Relaxed crystal structures

KAuHfTe3 (Cmcm), relaxed in r2SCAN:
{"group": "Cmcm", "cell": {"a": 4.176, "b": 15.733, "c": 11.114}, "sites": [["K", "4c", 0, 0.2391, 0.25], ["Hf", "4a", 0, 0, 0], ["Au", "4c", 0, 0.5452, 0.25], ["Te", "4c", 0, 0.9287, 0.25], ["Te", "8f", 0, 0.372, 0.5371]]}

KCuHfTe3 (Cmcm), relaxed in r2SCAN:
{"group": "Cmcm", "cell": {"a": 4.132, "b": 15.73, "c": 10.898}, "sites": [["K", "4c", 0, 0.2485, 0.25], ["Hf", "4a", 0, 0, 0], ["Cu", "4c", 0, 0.5323, 0.25], ["Te", "4c", 0, 0.9313, 0.25], ["Te", "8f", 0, 0.3755, 0.5534]]}

KPtTaTe3 (Cmcm), relaxed in r2SCAN:
{"group": "Cmcm", "cell": {"a": 3.873, "b": 16.407, "c": 10.564}, "sites": [["K", "4c", 0, 0.2374, 0.25], ["Ta", "4a", 0, 0, 0], ["Pt", "4c", 0, 0.534, 0.25], ["Te", "4c", 0, 0.9252, 0.25], ["Te", "8f", 0, 0.3776, 0.5436]]}

KAuHfTe3 (P21/m), relaxed in r2SCAN:
{"group": "P2_1/m", "cell": {"a": 8.794, "b": 4.186, "c": 11.165, "beta": 115.78}, "sites": [["K", "2e", 0.4688, 0.25, 0.7125], ["Hf", "2e", 0.9755, 0.75, 0.1739], ["Au", "2e", 0.9792, 0.25, 0.3932], ["Te", "2e", 0.1778, 0.25, 0.1246], ["Te", "2e", 0.2136, 0.75, 0.4438], ["Te", "2e", 0.2705, 0.75, 0.8585]]}

KCuHfTe3 (P21/m), relaxed in r2SCAN:
{"group": "P2_1/m", "cell": {"a": 8.76, "b": 4.139, "c": 11.048, "beta": 114.83}, "sites": [["K", "2e", 0.4702, 0.25, 0.7008], ["Hf", "2e", 0.9745, 0.75, 0.1712], ["Cu", "2e", 0.984, 0.25, 0.4003], ["Te", "2e", 0.1836, 0.25, 0.1267], ["Te", "2e", 0.1871, 0.75, 0.4455], ["Te", "2e", 0.2583, 0.75, 0.8391]]}

KPtTaTe3 (P21/m), relaxed in r2SCAN:
{"group": "P2_1/m", "cell": {"a": 8.881, "b": 3.967, "c": 10.576, "beta": 113.57}, "sites": [["K", "2e", 0.4889, 0.25, 0.716], ["Ta", "2e", 0.9659, 0.75, 0.1848], ["Pt", "2e", 0.9712, 0.25, 0.3811], ["Te", "2e", 0.1635, 0.25, 0.1191], ["Te", "2e", 0.1988, 0.75, 0.4467], ["Te", "2e", 0.2759, 0.75, 0.8625]]}

NaPtTaTe3 (P21/m), relaxed in r2SCAN:
{"group": "P2_1/m", "cell": {"a": 8.389, "b": 3.913, "c": 10.552, "beta": 115.16}, "sites": [["Na", "2e", 0.4906, 0.25, 0.7189], ["Ta", "2e", 0.9716, 0.75, 0.1882], ["Pt", "2e", 0.98, 0.25, 0.3865], ["Te", "2e", 0.1802, 0.25, 0.1213], ["Te", "2e", 0.2245, 0.75, 0.458], ["Te", "2e", 0.2893, 0.75, 0.8606]]}

NaAuTaTe3 (P21/m), relaxed in r2SCAN:
{"group": "P2_1/m", "cell": {"a": 8.353, "b": 4.049, "c": 10.861, "beta": 117.9}, "sites": [["Na", "2e", 0.4711, 0.25, 0.7304], ["Ta", "2e", 0.9833, 0.75, 0.1825], ["Au", "2e", 0.9882, 0.25, 0.3985], ["Te", "2e", 0.1845, 0.25, 0.1253], ["Te", "2e", 0.2478, 0.75, 0.4577], ["Te", "2e", 0.2785, 0.75, 0.8654]]}

KPtTaTe3 (C2/m), no spin, relaxed in r2SCAN:
{"group": "C2/m", "cell": {"a": 17.019, "b": 3.975, "c": 10.514, "beta": 98.34}, "sites": [["K", "2a", 0, 0, 0], ["K", "2d", 0, 0.5, 0.5], ["Ta", "4i", 0.7355, 0, 0.7987], ["Pt", "4i", 0.2404, 0, 0.6051], ["Te", "4i", 0.3296, 0, 0.9554], ["Te", "4i", 0.8484, 0, 0.6417], ["Te", "4i", 0.8815, 0, 0.2666]]}

KPtHfTe3 (P21/m), relaxed in r2SCAN:
{"group": "P2_1/m", "cell": {"a": 9.177, "b": 4.05, "c": 10.892, "beta": 116.28}, "sites": [["K", "2e", 0.4835, 0.25, 0.7334], ["Hf", "2e", 0.9674, 0.75, 0.1761], ["Pt", "2e", 0.98, 0.25, 0.384], ["Te", "2e", 0.1726, 0.25, 0.1321], ["Te", "2e", 0.1918, 0.75, 0.4616], ["Te", "2e", 0.2738, 0.75, 0.863]]}

NaAuHfTe3 (P21/m), relaxed in r2SCAN:
{"group": "P2_1/m", "cell": {"a": 8.341, "b": 4.128, "c": 11.101, "beta": 118.11}, "sites": [["Na", "2e", 0.4599, 0.25, 0.7179], ["Hf", "2e", 0.9856, 0.75, 0.1804], ["Au", "2e", 0.9932, 0.25, 0.4001], ["Te", "2e", 0.1971, 0.25, 0.1289], ["Te", "2e", 0.2471, 0.75, 0.4605], ["Te", "2e", 0.281, 0.75, 0.8594]]}

LiAuHfTe3 (P21/m), relaxed in r2SCAN:
{"group": "P2_1/m", "cell": {"a": 7.28, "b": 4.113, "c": 11.315, "beta": 96.42}, "sites": [["Li", "2e", 0.4867, 0.75, 0.6066], ["Hf", "2e", 0.9883, 0.75, 0.1699], ["Au", "2e", 0.9427, 0.25, 0.4122], ["Te", "2e", 0.208, 0.25, 0.0753], ["Te", "2e", 0.2453, 0.75, 0.386], ["Te", "2e", 0.2805, 0.75, 0.7914]]}
